Relaxed point defects in In4Rh3Pt (Im-3m)

Each is one defect in a periodic cell, named by the atoms that it adds and removes. Nearby atoms may have rearranged, and its site needn't be the most stable one. Unless it was free, the lattice is the bulk crystal's, which may come from another functional.

One interstitial H atom (HIn4PtRh3), relaxed in r2SCAN+rVV10 with the lattice free:
9
Lattice="3.4686 3.0729 -3.2178 3.4687 3.0728 3.2178 3.4688 -3.0728 3.2177" pbc="T T T"
In 5.222 4.468 -1.572
Rh 3.469 2.949 0.046
Pt 6.938 6.022 0.032
In 5.185 1.396 1.646
In 5.185 4.503 1.646
In 8.691 4.503 1.646
H 6.938 2.949 1.655
Rh 3.469 -0.124 3.198
Rh 6.938 2.949 3.314
